Relaxed structures: Bi2Te3

One point defect at a time was put into a sheet of Bi2Te3: Te vacancy (site 3 of 3); Bi vacancy (5-fold site); Bi vacancy (6-fold site). The perfect cell has 30 atoms. Its lattice was held, and the atoms relaxed.

A neutral Te vacancy (site 3 of 3) in a sheet of Bi2Te3, 30-atom cell, relaxed in r2SCAN:
29
Lattice="0 13.1759 0 -11.0176 0 0 0 0 18.7201" pbc="T T F"
Te -3.504 3.258 6.127
Te -3.546 7.686 6.063
Te -3.504 12.114 6.127
Te -10.923 5.411 7.441
Bi -5.085 5.457 7.4
Bi -5.085 9.915 7.4
Te -10.923 9.961 7.441
Bi -5.088 1.098 7.456
Bi -1.603 7.686 8.58
Bi -1.525 3.119 8.7
Te -7.404 3.3 8.749
Te -7.404 12.072 8.749
Bi -1.525 12.253 8.7
Te -7.412 7.686 8.757
Te -3.61 5.443 9.9
Te -3.61 9.928 9.9
Te -3.643 1.098 10.002
Bi -9.655 1.098 10.088
Bi -9.398 5.503 10.102
Bi -9.398 9.869 10.102
Bi -5.853 7.686 11.219
Bi -5.955 3.296 11.266
Te -0.118 7.686 11.31
Bi -5.955 12.076 11.266
Te -0.141 3.307 11.398
Te -0.141 12.065 11.398
Te -7.598 1.098 12.507
Te -7.409 5.504 12.63
Te -7.409 9.868 12.63

A neutral Te vacancy (site 3 of 3) in a sheet of Bi2Te3, 30-atom cell, relaxed in PBEsol:
29
Lattice="0 13.0177 0 -10.7522 0 0 0 0 18.7201" pbc="T T F"
Te -3.482 7.594 6.087
Te -3.417 3.214 6.166
Te -3.417 11.973 6.166
Te -10.624 5.343 7.431
Te -10.624 9.844 7.431
Bi -5.008 1.085 7.517
Bi -5.008 5.395 7.455
Bi -5.008 9.793 7.455
Bi -1.57 7.594 8.564
Bi -1.487 3.078 8.676
Te -7.267 3.254 8.72
Te -7.241 7.594 8.716
Te -7.267 11.933 8.72
Bi -1.487 12.109 8.676
Te -3.478 5.359 9.926
Te -3.478 9.828 9.926
Bi -9.407 1.085 10.077
Te -3.532 1.085 10.05
Bi -9.174 5.436 10.124
Bi -9.174 9.752 10.124
Bi -5.775 3.255 11.22
Bi -5.654 7.594 11.162
Bi -5.775 11.932 11.22
Te -0.165 7.594 11.315
Te -0.161 3.278 11.406
Te -0.161 11.909 11.406
Te -7.425 1.085 12.474
Te -7.219 5.447 12.599
Te -7.219 9.741 12.599

A neutral Bi vacancy (5-fold site) in a sheet of Bi2Te3, 30-atom cell, spin-polarized, relaxed in r2SCAN:
29
Lattice="0 13.1759 0 -11.0176 0 0 0 0 18.7201" pbc="T T F"
Te -3.633 3.237 6.143
Te -3.645 7.671 6.137
Te -3.569 12.059 6.201
Te 0.001 5.435 7.358
Bi -5.136 9.857 7.43
Bi -5.224 1.098 7.545
Bi -5.226 5.399 7.53
Te -10.981 9.878 7.527
Te -10.882 1.028 7.571
Te -7.505 3.279 8.552
Bi -1.659 7.524 8.611
Bi -1.734 3.244 8.656
Te -7.399 7.632 8.833
Bi -1.673 12.102 8.767
Te -7.393 12.023 8.865
Te -3.734 1.107 10.041
Bi -9.454 5.413 10.043
Te -3.664 5.411 9.983
Te -3.787 9.823 10.073
Bi -9.36 1.22 10.154
Bi -9.503 9.84 10.197
Bi -5.756 11.752 11.208
Te -0.172 3.292 11.341
Te -0.154 7.589 11.34
Bi -5.978 7.449 11.352
Te -0.072 12.103 11.418
Te -6.482 3.024 11.692
Te -7.694 5.289 12.665
Te -7.392 9.718 12.689

A neutral Bi vacancy (5-fold site) in a sheet of Bi2Te3, 30-atom cell, spin-polarized, relaxed in PBEsol:
29
Lattice="0 13.0177 0 -10.7522 0 0 0 0 18.7201" pbc="T T F"
Te -3.529 3.211 6.156
Te -3.552 7.573 6.167
Te -3.466 11.922 6.235
Te -10.713 5.355 7.383
Bi -5.163 1.089 7.507
Bi -5.14 5.338 7.543
Bi -5.033 9.734 7.498
Te -10.573 1.014 7.597
Te -10.745 9.779 7.557
Te -7.368 3.245 8.506
Bi -1.671 3.196 8.651
Bi -1.655 7.426 8.655
Te -7.267 7.565 8.802
Te -7.277 11.868 8.801
Bi -1.653 11.956 8.792
Te -3.607 5.319 10.023
Te -3.735 1.129 10.053
Bi -9.218 5.343 10.089
Te -3.64 9.697 10.107
Bi -9.092 1.179 10.199
Bi -9.264 9.72 10.238
Bi -5.634 11.691 11.159
Bi -5.795 7.382 11.297
Te -0.192 3.236 11.365
Te -0.184 7.487 11.378
Te -6.131 2.939 11.459
Te -0.09 11.98 11.451
Te -7.409 5.149 12.6
Te -7.234 9.638 12.658

A neutral Bi vacancy (6-fold site) in a sheet of Bi2Te3, 30-atom cell, relaxed in r2SCAN:
29
Lattice="0 13.1759 0 -11.0176 0 0 0 0 18.7201" pbc="T T F"
Te -3.56 3.346 6.152
Te -3.56 12.026 6.152
Te -3.592 7.686 6.263
Te -10.924 1.098 7.256
Bi -5.061 1.098 7.434
Te -10.818 5.496 7.49
Te -10.818 9.876 7.49
Bi -5.091 5.45 7.562
Bi -5.091 9.921 7.562
Bi -1.445 3.173 8.588
Bi -1.445 12.199 8.588
Bi -1.441 7.686 8.678
Te -7.365 3.249 8.871
Te -7.388 7.686 8.891
Te -7.365 12.123 8.871
Te -3.573 1.098 9.942
Te -3.683 5.434 10.153
Bi -9.324 5.461 10.227
Bi -9.324 9.911 10.227
Te -3.683 9.938 10.153
Te -9.173 1.098 10.703
Bi -5.74 3.417 11.209
Bi -5.74 11.954 11.209
Te -10.992 3.165 11.386
Bi -5.889 7.686 11.382
Te -0.052 7.686 11.405
Te -10.992 12.207 11.386
Te -7.378 5.435 12.709
Te -7.378 9.937 12.709

A neutral Bi vacancy (6-fold site) in a sheet of Bi2Te3, 30-atom cell, relaxed in PBEsol:
29
Lattice="0 13.0177 0 -10.7522 0 0 0 0 18.7201" pbc="T T F"
Te -3.459 3.295 6.185
Te -3.459 11.893 6.185
Te -3.526 7.594 6.265
Te -10.583 1.085 7.307
Bi -4.976 1.085 7.478
Te -10.548 5.438 7.507
Te -10.548 9.749 7.507
Bi -4.995 5.382 7.614
Bi -4.995 9.805 7.614
Bi -1.413 3.148 8.612
Bi -1.413 12.04 8.612
Bi -1.488 7.594 8.692
Te -7.254 3.216 8.805
Te -7.254 11.971 8.805
Te -7.214 7.594 8.86
Te -3.472 1.085 9.986
Bi -9.114 5.412 10.248
Te -3.531 5.351 10.169
Bi -9.114 9.775 10.248
Te -3.531 9.836 10.169
Te -8.859 1.085 10.564
Bi -5.631 3.308 11.166
Bi -5.631 11.88 11.166
Bi -5.684 7.594 11.337
Te -10.712 3.097 11.382
Te -0.122 7.594 11.421
Te -10.712 12.091 11.382
Te -7.182 5.366 12.682
Te -7.182 9.821 12.682
